Relaxed structures from a DFT study of a Si dangling bond (backed by two Si and one O) near the interface of SiO2 on Si0.75Ge0.25(001) strained to Si

They can include metastable forms and reference structures, such as a clean host or a free molecule. Learned potentials proposed many of the starting structures, and made any amorphous part.

A reaction's end (Ge20H6O69Si113, charge +1, net moment 1 μB), relaxed in r2SCAN:
208
Lattice="10.8886 0 0 0 10.8886 0 0.5327 0.1803 30.2467" pbc="T T T"
O 2.816 8.136 0.124
O 8.313 2.698 0.241
Si 4.137 9.008 0.44
Si 4.335 4.106 0.645
Si 1.628 7.055 0.602
Si 1.373 1.374 0.709
Si 7.54 7.364 0.724
Si 9.194 9.144 0.748
Si 7.231 1.559 0.751
Si 9.444 3.766 0.801
H 3.61 10.218 1.364
Si 2.795 5.411 1.879
Si 5.666 2.78 2.034
Si 8.355 5.512 1.952
Si 5.669 8.101 1.961
Si 0.11 8.205 1.974
Si 8.291 10.862 2.09
Si 0.064 2.64 2.158
Si 2.649 0.234 2.26
Si 4.203 6.757 3.278
Si 4.248 1.485 3.426
Si 1.49 4.086 3.353
Si 7.001 4.155 3.38
Si 9.701 6.809 3.381
Si 1.442 9.498 3.428
Si 6.85 9.572 3.402
Si 9.63 1.283 3.5
Si 2.898 8.158 4.697
Si 8.288 8.192 4.71
Si 2.861 2.807 4.777
Si 8.32 2.763 4.765
Ge 0.131 5.425 4.787
Ge 5.547 5.44 4.757
Ge 5.516 10.91 4.82
Ge 0.105 10.836 4.871
Ge 1.516 1.401 6.181
Ge 6.951 1.419 6.184
Si 4.201 4.105 6.2
Si 9.654 4.062 6.19
Ge 1.542 6.83 6.159
Ge 6.947 6.846 6.156
Si 4.16 9.505 6.172
Si 9.595 9.479 6.208
Si 8.302 5.434 7.535
Si 5.551 8.196 7.549
Si 11.004 8.161 7.545
Si 11.008 2.734 7.577
Si 5.559 2.76 7.565
Si 2.874 5.459 7.581
Si 2.844 10.879 7.556
Si 8.294 10.893 7.568
Si 4.19 1.386 8.887
Si 9.639 1.375 8.938
Si 1.513 4.072 8.915
Si 6.951 4.09 8.918
Si 4.21 6.843 8.939
Si 9.654 6.793 8.894
Si 1.475 9.52 8.907
Si 6.917 9.541 8.914
Si 8.299 8.166 10.233
Si 2.885 2.742 10.287
Si 8.3 2.752 10.311
Ge 5.575 5.443 10.312
Ge 11.004 5.409 10.289
Si 2.849 8.21 10.297
Ge 5.524 10.915 10.288
Ge 10.997 10.866 10.316
Ge 1.538 1.375 11.698
Ge 6.891 1.422 11.718
Si 4.219 4.072 11.711
Si 9.658 4.068 11.723
Ge 1.515 6.796 11.69
Ge 6.981 6.836 11.714
Si 9.596 9.476 11.661
Si 4.165 9.574 11.703
Si 10.936 8.106 13.022
Si 5.558 8.24 13.012
Si 8.222 10.827 12.998
Si 11.042 2.723 13.065
Si 2.912 5.436 13.084
Si 8.337 5.436 13.114
Si 5.538 2.787 13.178
Si 2.861 10.91 13.154
Si 9.605 1.291 14.26
Si 1.421 9.431 14.327
Si 1.557 4.061 14.425
Si 4.271 6.888 14.386
Si 6.881 9.533 14.442
Si 6.978 4.139 14.52
Si 9.65 6.803 14.516
Si 4.187 1.425 14.576
Si 10.899 10.756 15.594
Si 8.378 2.655 15.713
Si 2.808 8.162 15.711
Ge 11.092 5.414 15.834
Si 8.277 8.227 15.815
Ge 5.773 5.746 15.857
Ge 5.581 10.922 15.918
Si 3.031 2.978 15.961
O 1.08 0.906 16.28
Si 10.08 3.618 16.997
Si 4.212 4.607 17.099
Si 1.818 6.58 17.135
Si 3.954 9.62 17.103
Si 9.425 9.764 17.11
Si 7.302 1.166 17.163
Si 0.815 2.004 17.445
O 2.322 2.623 17.457
Ge 6.941 7.191 17.507
O 3.031 5.611 17.662
O 8.371 10.91 17.66
H 3.02 10.546 17.801
O 5.02 3.986 18.366
H 9.649 3.982 18.358
O 1.111 7.227 18.448
O 9.997 8.975 18.43
O 6.806 2.018 18.461
Si 5.339 8.576 18.617
O 11.207 1.182 18.748
Si 6.327 3.416 19.12
O 7.553 4.486 19.152
O 9.596 6.423 19.188
Si 10.635 7.679 19.178
Si 8.014 6.039 19.379
O 5.933 9.87 19.459
O 4.758 7.542 19.761
Si 10.921 1.236 20.336
O 5.861 3.122 20.623
O 9.329 1.181 20.691
O 11.039 8.141 20.674
O 0.668 2.616 20.855
O 4.644 0.808 21.024
O 7.743 6.354 20.963
Si 5.635 10.426 20.958
O 0.701 10.786 20.976
O 3.26 2.995 21.204
Si 4.558 7.684 21.368
Si 4.711 2.366 21.462
O 1.587 4.978 21.602
Si 10.929 9.45 21.617
O 7.035 10.911 21.578
O 3.033 7.282 21.72
Si 8.594 0.271 21.824
Si 1.779 3.357 21.753
O 4.928 9.213 21.78
O 9.349 9.729 21.87
O 5.513 6.685 22.197
Si 7.013 6.132 22.397
Si 2.324 6.077 22.531
O 6.995 4.573 22.858
O 5.181 2.569 23.003
O 0.777 9.17 23.02
O 8.748 1.009 23.25
O 1.52 2.824 23.255
O 3.466 5.25 23.334
O 1.329 6.682 23.645
O 7.698 6.992 23.591
Si 6.2 3.531 23.82
H 2.005 3.209 23.991
Si 0.661 8.05 24.172
O 10.022 7.728 24.501
Si 8.072 1.224 24.689
O 7.194 2.582 24.669
O 5.357 4.408 24.897
Si 3.919 5.131 24.867
Si 8.57 7.235 24.927
O 7.157 10.809 25.066
O 2.777 4.185 25.536
O 1.371 8.588 25.505
O 4.014 6.587 25.556
O 9.275 1.427 25.754
O 8.67 5.837 25.759
O 7.96 8.4 25.888
O 5.438 8.83 25.948
H 2.843 10.597 25.998
Si 6.877 9.583 26.093
O 0.703 2.738 26.314
Si 4.525 7.672 26.639
Si 2.155 9.456 26.61
Si 10.12 2.265 26.833
Si 1.978 3.596 26.804
O 9.313 3.627 27.203
Si 8.904 5.198 27.223
O 3.251 8.44 27.286
O 2.983 2.624 27.623
O 6.938 10.271 27.575
O 5.187 4.135 27.682
O 1.56 4.848 27.732
O 1.104 10.014 27.713
O 5.352 6.835 27.774
O 5.249 1.443 28.042
O 10.093 6.047 27.968
O 10.36 1.252 28.086
O 7.528 5.329 28.059
Si 4.438 2.823 28.288
Si 5.948 5.429 28.327
Si 6.145 0.249 28.672
Si 0.528 5.538 28.757
Si 11.101 10.861 28.751
O 5.152 10.083 29.443
O 1.332 6.72 29.525
H 7.719 7.324 29.548
O 10.034 9.861 29.46
O 7.175 0.934 29.702
O 10.919 4.415 29.804
O 4.241 3.142 29.874
O 5.693 5.355 29.938
O 1.172 0.502 29.95

A reaction's end (Ge20H6O69Si113, charge +1, net moment 1 μB), relaxed in r2SCAN:
208
Lattice="10.8886 0 0 0 10.8886 0 0.5327 0.1803 30.2467" pbc="T T T"
O 8.341 2.68 0.25
O 2.815 8.188 0.162
Si 4.348 4.113 0.64
Si 1.653 7.098 0.597
Si 3.931 9.313 0.638
Si 1.442 1.308 0.666
Si 9.209 3.976 0.658
Si 7.428 7.47 0.712
Si 9.177 9.145 0.738
Si 7.224 1.544 0.763
H 10.11 3.504 1.862
Si 2.825 5.436 1.87
Si 2.847 0.019 2.014
Si 5.657 2.761 2.031
Si 8.215 5.623 1.959
Si 0.102 8.205 1.964
Si 5.58 8.231 1.951
Si 8.301 10.857 2.095
Si 0.314 2.445 2.339
Si 4.246 1.385 3.35
Si 4.23 6.781 3.275
Si 1.602 4.088 3.398
Si 6.985 4.138 3.376
Si 9.72 6.789 3.359
Si 1.479 9.528 3.363
Si 6.879 9.545 3.421
Si 9.629 1.244 3.539
Si 2.893 8.162 4.671
Si 8.319 8.167 4.713
Si 2.941 2.737 4.768
Si 8.337 2.77 4.763
Ge 0.148 5.398 4.772
Ge 5.552 5.441 4.756
Ge 5.54 10.897 4.81
Ge 0.152 10.795 4.868
Ge 1.553 6.825 6.141
Ge 1.54 1.386 6.173
Ge 6.963 1.411 6.175
Si 4.234 4.076 6.195
Si 9.674 4.053 6.191
Ge 6.965 6.832 6.156
Si 4.172 9.494 6.156
Si 9.623 9.457 6.206
Si 8.32 5.425 7.536
Si 0.136 8.143 7.547
Si 5.559 8.185 7.539
Si 0.14 2.718 7.569
Si 5.588 2.749 7.572
Si 2.885 5.438 7.557
Si 2.865 10.864 7.551
Si 8.312 10.88 7.553
Si 4.209 1.374 8.883
Si 9.656 1.359 8.929
Si 1.528 4.061 8.906
Si 6.976 4.079 8.923
Si 4.221 6.823 8.924
Si 9.67 6.782 8.895
Si 1.496 9.505 8.904
Si 6.93 9.53 8.902
Si 8.31 8.156 10.227
Si 2.9 2.731 10.279
Si 8.322 2.736 10.31
Ge 5.589 5.431 10.305
Ge 11.02 5.394 10.286
Si 2.867 8.191 10.291
Ge 5.541 10.901 10.283
Ge 11.013 10.851 10.31
Ge 1.551 1.365 11.691
Ge 6.905 1.409 11.715
Si 4.232 4.061 11.705
Si 9.674 4.055 11.722
Ge 1.528 6.784 11.688
Ge 6.992 6.827 11.708
Si 9.608 9.465 11.655
Si 4.18 9.56 11.697
Si 10.947 8.095 13.017
Si 5.571 8.229 13.01
Si 8.235 10.815 12.995
Si 11.056 2.71 13.063
Si 2.925 5.424 13.081
Si 8.348 5.425 13.108
Si 2.873 10.897 13.147
Si 5.549 2.776 13.173
Si 9.617 1.28 14.257
Si 1.43 9.423 14.322
Si 1.569 4.05 14.423
Si 4.281 6.878 14.383
Si 6.892 9.522 14.441
Si 6.988 4.13 14.515
Si 9.659 6.794 14.512
Si 4.197 1.414 14.572
Si 10.908 10.746 15.593
Si 8.387 2.645 15.708
Si 2.815 8.151 15.706
Ge 11.102 5.405 15.829
Si 8.284 8.216 15.815
Ge 5.781 5.734 15.855
Ge 5.59 10.912 15.915
Si 3.038 2.966 15.96
O 1.085 0.895 16.285
Si 10.087 3.612 16.992
Si 4.219 4.597 17.098
Si 1.825 6.571 17.133
Si 3.96 9.61 17.097
Si 9.431 9.755 17.108
Si 7.31 1.159 17.161
Si 0.82 1.998 17.445
O 2.329 2.614 17.457
Ge 6.945 7.182 17.509
O 3.038 5.603 17.659
O 8.379 10.901 17.658
H 3.026 10.538 17.793
O 5.029 3.979 18.366
H 9.651 3.979 18.35
O 1.115 7.216 18.447
O 10.005 8.967 18.428
O 6.816 2.013 18.459
Si 5.34 8.568 18.616
O 11.201 1.184 18.75
Si 6.335 3.41 19.121
O 7.56 4.48 19.159
O 9.6 6.418 19.195
Si 10.642 7.672 19.179
Si 8.019 6.034 19.385
O 5.929 9.866 19.456
O 4.759 7.536 19.762
Si 10.92 1.236 20.338
O 5.865 3.116 20.623
O 9.33 1.184 20.705
O 11.046 8.138 20.673
O 0.671 2.615 20.855
O 4.643 0.806 21.022
O 7.744 6.353 20.968
Si 5.631 10.422 20.954
O 0.702 10.785 20.973
O 3.262 2.996 21.206
Si 4.557 7.682 21.369
Si 4.712 2.364 21.461
O 1.586 4.978 21.6
Si 10.932 9.448 21.614
O 7.033 10.903 21.572
O 3.031 7.282 21.721
Si 8.59 0.264 21.829
Si 1.78 3.358 21.753
O 4.923 9.212 21.778
O 9.35 9.724 21.865
O 5.513 6.687 22.203
Si 7.014 6.136 22.403
Si 2.316 6.08 22.531
O 6.994 4.577 22.866
O 5.183 2.567 23.003
O 0.777 9.175 23.019
O 8.727 0.986 23.263
O 1.519 2.826 23.256
O 3.456 5.256 23.339
O 1.311 6.683 23.636
O 7.701 6.998 23.596
Si 6.195 3.533 23.823
H 1.999 3.215 23.992
Si 0.659 8.057 24.173
O 10.018 7.754 24.517
Si 8.059 1.223 24.703
O 7.189 2.585 24.673
O 5.347 4.407 24.897
Si 3.912 5.135 24.871
Si 8.566 7.252 24.934
O 7.147 10.821 25.119
O 2.765 4.193 25.54
O 1.386 8.585 25.5
O 4.004 6.585 25.567
O 9.277 1.441 25.748
O 8.681 5.849 25.761
O 7.946 8.403 25.904
O 5.423 8.826 25.938
H 2.85 10.595 26.016
Si 6.855 9.581 26.127
O 0.716 2.72 26.318
Si 4.524 7.67 26.648
Si 2.159 9.45 26.617
Si 10.126 2.263 26.83
Si 1.99 3.577 26.807
O 9.339 3.637 27.211
Si 8.923 5.207 27.219
O 3.248 8.432 27.299
O 3.013 2.612 27.607
O 6.88 10.226 27.626
O 5.204 4.15 27.678
O 1.091 10.006 27.707
O 1.567 4.806 27.767
O 5.376 6.835 27.763
O 5.294 1.472 28.04
O 10.116 6.05 27.97
O 10.348 1.246 28.081
O 7.557 5.329 28.074
Si 4.462 2.833 28.282
Si 5.969 5.437 28.328
Si 6.12 0.249 28.719
Si 11.078 10.846 28.741
Si 0.556 5.558 28.759
O 10.01 9.843 29.441
O 1.372 6.729 29.514
H 7.681 7.356 29.535
O 5.098 10.195 29.551
O 7.214 0.936 29.694
O 10.911 4.459 29.847
O 4.238 3.161 29.864
O 5.729 5.347 29.94
O 1.125 0.488 29.955

A reaction's end (Ge20H6O69Si113, charge +1, net moment 1 μB), relaxed in r2SCAN:
208
Lattice="10.8886 0 0 0 10.8886 0 0.5327 0.1803 30.2467" pbc="T T T"
O 8.181 2.767 0.134
O 2.805 8.185 0.154
Si 4.358 4.109 0.635
Si 1.636 7.11 0.6
Si 3.944 9.286 0.622
Si 1.442 1.214 0.681
Si 7.191 1.574 0.72
Si 9.355 3.759 0.728
Si 7.526 7.406 0.731
Si 9.218 9.17 0.774
Si 10.696 2.291 1.931
Si 2.87 5.492 1.855
Si 5.632 8.207 1.911
Si 5.65 2.764 2.04
Si 8.345 5.519 1.951
Si 0.118 8.211 2.003
Si 2.864 10.859 2.031
Si 8.278 10.891 2.085
H 0.86 3.363 2.5
Si 4.227 1.393 3.34
Si 4.264 6.818 3.285
Si 6.997 4.149 3.37
Si 9.709 6.803 3.376
Si 1.492 9.524 3.395
Si 6.862 9.56 3.407
Si 1.719 4.293 3.51
Si 9.575 1.238 3.603
Si 2.904 8.169 4.697
Si 8.308 8.191 4.712
Si 2.925 2.734 4.772
Si 8.301 2.783 4.795
Ge 0.121 5.448 4.821
Ge 5.562 5.447 4.753
Ge 5.525 10.911 4.809
Ge 0.149 10.803 4.874
Ge 1.518 1.397 6.186
Ge 6.945 1.411 6.198
Si 4.233 4.087 6.193
Si 9.664 4.053 6.212
Ge 1.57 6.844 6.18
Ge 6.962 6.846 6.158
Si 4.175 9.507 6.173
Si 9.62 9.466 6.212
Si 8.315 5.439 7.544
Si 5.56 8.193 7.55
Si 11.02 2.726 7.59
Si 5.573 2.756 7.584
Si 2.89 5.436 7.575
Si 11.018 8.158 7.564
Si 2.859 10.877 7.558
Si 8.307 10.883 7.564
Si 4.197 1.383 8.896
Si 9.647 1.364 8.942
Si 1.526 4.066 8.922
Si 6.968 4.089 8.928
Si 4.222 6.83 8.935
Si 9.667 6.79 8.908
Si 1.491 9.52 8.915
Si 6.929 9.535 8.915
Si 8.307 8.163 10.241
Si 2.893 2.736 10.297
Si 8.313 2.746 10.316
Ge 5.586 5.439 10.317
Ge 11.016 5.402 10.296
Si 2.863 8.199 10.297
Ge 5.535 10.908 10.289
Ge 11.007 10.861 10.323
Ge 1.545 1.37 11.706
Ge 6.898 1.417 11.721
Si 4.229 4.068 11.716
Si 9.669 4.061 11.728
Ge 1.525 6.791 11.694
Ge 6.99 6.832 11.719
Si 9.605 9.472 11.667
Si 4.176 9.566 11.703
Si 10.945 8.101 13.024
Si 5.566 8.234 13.016
Si 8.228 10.822 13.001
Si 11.05 2.717 13.072
Si 2.92 5.431 13.089
Si 8.345 5.429 13.117
Si 5.545 2.781 13.182
Si 2.869 10.901 13.156
Si 9.61 1.286 14.263
Si 1.429 9.425 14.33
Si 1.565 4.056 14.43
Si 4.278 6.884 14.39
Si 6.886 9.528 14.445
Si 6.984 4.134 14.521
Si 9.656 6.799 14.517
Si 4.192 1.418 14.58
Si 10.905 10.75 15.593
Si 8.382 2.65 15.714
Si 2.814 8.157 15.715
Ge 11.098 5.411 15.833
Si 8.281 8.221 15.816
Ge 5.777 5.738 15.86
Ge 5.586 10.915 15.921
Si 3.034 2.969 15.968
O 1.083 0.906 16.274
Si 10.083 3.619 16.994
Si 4.216 4.599 17.104
Si 1.824 6.574 17.137
Si 3.959 9.614 17.109
Si 9.429 9.759 17.108
Si 7.306 1.161 17.164
Si 0.811 2.001 17.441
O 2.321 2.616 17.463
Ge 6.945 7.184 17.509
O 3.036 5.605 17.664
O 8.375 10.903 17.659
H 3.025 10.543 17.804
O 5.026 3.98 18.37
H 9.653 3.981 18.356
O 1.113 7.218 18.448
O 10 8.966 18.424
O 6.811 2.012 18.462
Si 5.346 8.57 18.623
O 11.176 1.174 18.73
Si 6.333 3.41 19.124
O 7.558 4.479 19.154
O 9.597 6.415 19.188
Si 10.636 7.671 19.175
Si 8.015 6.032 19.384
O 5.943 9.864 19.461
O 4.768 7.535 19.766
Si 10.912 1.238 20.323
O 5.868 3.113 20.625
O 9.327 1.198 20.71
O 11.035 8.137 20.668
O 0.679 2.616 20.816
O 4.645 0.8 21.018
O 7.741 6.351 20.966
Si 5.64 10.422 20.959
O 0.696 10.786 20.952
O 3.266 2.982 21.199
Si 4.563 7.682 21.374
Si 4.716 2.356 21.461
O 1.608 4.978 21.537
Si 10.925 9.454 21.6
O 7.034 10.918 21.58
Si 1.781 3.361 21.722
O 3.033 7.292 21.715
Si 8.591 0.276 21.836
O 4.937 9.209 21.783
O 9.346 9.733 21.857
O 5.514 6.682 22.208
Si 7.017 6.131 22.405
Si 2.304 6.077 22.495
O 6.996 4.572 22.865
O 5.184 2.56 23.001
O 0.776 9.18 22.999
O 1.492 2.851 23.226
O 8.735 0.991 23.273
O 3.433 5.263 23.328
O 1.244 6.657 23.558
O 7.712 6.994 23.59
Si 6.193 3.53 23.822
H 1.968 3.234 23.969
Si 0.653 8.042 24.132
O 10.014 7.792 24.523
Si 8.058 1.224 24.711
O 7.184 2.584 24.677
O 5.335 4.412 24.881
Si 3.899 5.139 24.857
Si 8.571 7.255 24.934
O 7.144 10.817 25.112
O 1.459 8.521 25.426
O 2.755 4.194 25.526
O 3.995 6.585 25.558
O 9.267 1.44 25.767
O 8.703 5.851 25.753
O 7.929 8.395 25.903
O 5.409 8.825 25.924
H 2.833 10.588 25.987
Si 6.841 9.576 26.116
O 0.702 2.742 26.315
Si 4.508 7.672 26.641
Si 2.147 9.427 26.562
Si 10.12 2.276 26.84
Si 1.976 3.602 26.802
O 9.325 3.644 27.213
Si 8.918 5.217 27.22
O 3.234 8.441 27.292
O 2.993 2.637 27.61
O 0.989 9.95 27.573
O 6.856 10.223 27.615
O 5.193 4.156 27.672
O 1.56 4.848 27.743
O 5.349 6.843 27.767
O 5.271 1.476 28.03
O 7.536 5.356 28.042
O 10.102 6.063 27.977
O 10.368 1.261 28.093
Si 4.446 2.842 28.276
Si 5.957 5.446 28.318
Si 6.085 0.242 28.702
Si 11.146 10.852 28.683
Si 0.538 5.554 28.764
O 1.349 6.727 29.536
H 7.766 7.339 29.547
O 10.116 9.913 29.513
O 5.054 10.187 29.524
O 1.408 0.48 29.707
O 7.169 0.897 29.702
O 10.918 4.434 29.819
O 4.238 3.163 29.863
O 5.725 5.351 29.933

A reaction's end (Ge20H6O69Si113, charge +1, net moment 1 μB), relaxed in r2SCAN:
208
Lattice="10.8886 0 0 0 10.8886 0 0.5327 0.1803 30.2467" pbc="T T T"
O 8.335 2.709 0.249
O 2.818 8.2 0.153
Si 4.407 4.117 0.616
Si 1.659 7.104 0.578
Si 3.942 9.323 0.614
Si 1.282 1.276 0.69
Si 7.254 1.566 0.745
Si 7.454 7.374 0.743
Si 9.143 9.104 0.726
Si 9.452 3.782 0.822
Si 2.819 5.418 1.84
Si 5.586 8.204 1.933
Si 2.83 0.043 1.961
Si 5.684 2.771 2.043
Si 8.324 5.526 1.96
Si 0.096 8.207 1.958
Si 8.297 10.849 2.088
Si 0.06 2.611 2.168
Si 4.207 6.78 3.244
Si 4.218 1.405 3.311
Si 1.508 4.075 3.307
Si 1.474 9.557 3.326
Si 7.001 4.151 3.382
Si 9.703 6.808 3.363
Si 6.856 9.552 3.395
Si 9.619 1.284 3.5
Si 2.88 2.762 4.708
Ge 5.538 5.453 4.738
Si 2.874 8.175 4.652
Si 8.301 8.188 4.709
Si 8.314 2.759 4.777
Ge 0.145 5.414 4.754
Ge 0.128 10.823 4.835
Ge 5.512 10.914 4.782
Ge 1.522 1.396 6.141
Si 4.197 4.082 6.144
Ge 1.539 6.835 6.122
Ge 6.948 6.841 6.138
Si 4.16 9.504 6.13
Ge 6.934 1.41 6.166
Si 9.668 4.063 6.169
Si 9.615 9.481 6.182
Si 2.874 5.448 7.542
Si 8.309 5.431 7.524
Si 5.546 8.197 7.53
Si 11.01 8.156 7.534
Si 2.849 10.875 7.534
Si 8.296 10.888 7.549
Si 11.018 2.728 7.559
Si 5.553 2.761 7.551
Si 4.188 1.385 8.867
Si 9.641 1.372 8.914
Si 1.519 4.071 8.89
Si 6.954 4.086 8.897
Si 4.208 6.832 8.907
Si 9.655 6.794 8.879
Si 1.483 9.516 8.886
Si 6.919 9.536 8.892
Si 8.297 8.163 10.228
Si 2.885 2.74 10.28
Si 8.302 2.747 10.302
Ge 5.577 5.442 10.299
Ge 11.009 5.406 10.278
Si 2.853 8.2 10.285
Ge 5.528 10.913 10.276
Ge 10.999 10.863 10.303
Si 9.599 9.475 11.648
Ge 1.536 1.372 11.684
Ge 6.891 1.419 11.707
Si 4.223 4.07 11.697
Si 9.659 4.066 11.707
Ge 1.517 6.792 11.68
Ge 6.98 6.833 11.703
Si 4.168 9.569 11.686
Si 10.938 8.105 13.019
Si 5.559 8.238 13.011
Si 8.225 10.824 12.995
Si 11.042 2.72 13.061
Si 2.915 5.432 13.081
Si 8.339 5.433 13.109
Si 2.861 10.906 13.146
Si 5.539 2.786 13.175
Si 9.605 1.291 14.257
Si 1.423 9.432 14.323
Si 1.558 4.058 14.419
Si 4.27 6.887 14.383
Si 6.883 9.53 14.439
Si 6.979 4.138 14.515
Si 9.65 6.802 14.51
Si 4.186 1.421 14.569
Si 10.899 10.754 15.596
Si 8.379 2.653 15.715
Si 2.808 8.161 15.712
Ge 11.094 5.412 15.832
Si 8.274 8.222 15.818
Ge 5.774 5.746 15.858
Ge 5.582 10.92 15.917
Si 3.028 2.975 15.961
O 1.073 0.905 16.288
Si 10.079 3.62 16.997
Si 4.212 4.605 17.099
Si 1.817 6.579 17.138
Si 3.957 9.617 17.104
Si 9.424 9.76 17.112
Si 7.301 1.165 17.166
Si 0.812 2.004 17.454
O 2.32 2.623 17.456
Ge 6.942 7.185 17.514
O 3.03 5.609 17.658
O 8.371 10.907 17.657
H 3.022 10.546 17.797
O 5.023 3.982 18.361
H 9.648 3.99 18.355
O 1.109 7.224 18.449
O 9.999 8.972 18.428
O 6.806 2.016 18.463
Si 5.341 8.575 18.624
O 11.199 1.192 18.759
Si 6.326 3.414 19.126
O 7.554 4.482 19.15
O 9.596 6.424 19.194
Si 10.637 7.68 19.187
Si 8.017 6.032 19.393
O 5.936 9.871 19.457
O 4.758 7.541 19.763
Si 10.925 1.243 20.352
O 5.855 3.126 20.625
O 9.336 1.192 20.717
O 11.044 8.147 20.677
O 0.681 2.622 20.86
O 4.649 0.808 21.017
O 7.749 6.34 20.974
Si 5.641 10.427 20.96
O 0.708 10.789 20.978
O 3.264 2.996 21.234
Si 4.562 7.683 21.374
Si 4.715 2.362 21.475
O 1.587 4.987 21.617
Si 10.938 9.454 21.627
O 7.042 10.911 21.574
O 3.036 7.286 21.722
Si 8.598 0.272 21.844
Si 1.781 3.367 21.774
O 4.936 9.212 21.779
O 9.357 9.731 21.874
O 5.519 6.681 22.195
Si 7.015 6.121 22.412
Si 2.326 6.087 22.545
O 6.993 4.563 22.87
O 5.205 2.543 23.009
O 0.791 9.178 23.026
O 8.74 0.993 23.275
O 1.506 2.835 23.272
O 3.472 5.258 23.336
O 7.7 6.982 23.601
O 1.338 6.7 23.66
Si 6.206 3.516 23.838
H 1.962 3.234 24.02
Si 0.664 8.067 24.189
O 10.017 7.753 24.488
Si 8.088 1.221 24.727
O 7.205 2.577 24.692
O 5.343 4.388 24.897
Si 3.917 5.134 24.874
Si 8.58 7.228 24.935
O 7.186 10.809 25.135
O 2.749 4.212 25.532
O 1.356 8.608 25.528
O 4.029 6.588 25.558
O 8.717 5.82 25.744
O 9.314 1.438 25.761
O 7.955 8.373 25.908
O 5.435 8.84 25.938
Si 6.881 9.565 26.136
H 2.816 10.609 26.069
O 0.753 2.7 26.379
Si 4.538 7.677 26.643
Si 2.144 9.448 26.659
Si 2.03 3.578 26.83
Si 10.153 2.247 26.869
O 9.357 3.621 27.222
Si 8.964 5.199 27.216
O 3.254 8.424 27.294
O 3.107 2.63 27.571
O 5.281 4.169 27.649
O 6.924 10.195 27.64
O 1.625 4.798 27.803
O 5.399 6.852 27.756
O 1.098 9.974 27.785
O 10.173 6.046 27.924
O 5.369 1.464 27.965
O 10.354 1.212 28.111
O 7.6 5.37 28.062
Si 4.56 2.835 28.238
Si 6.016 5.463 28.317
Si 6.154 0.248 28.702
Si 0.577 5.549 28.768
Si 11.019 10.781 28.792
O 9.906 9.757 29.4
O 1.379 6.753 29.497
O 5.105 10.213 29.529
H 7.702 7.321 29.556
O 7.223 0.946 29.692
O 4.411 3.128 29.832
O 10.925 4.477 29.847
H 2.336 2.396 29.943
O 5.76 5.382 29.929
O 0.943 0.338 30.12
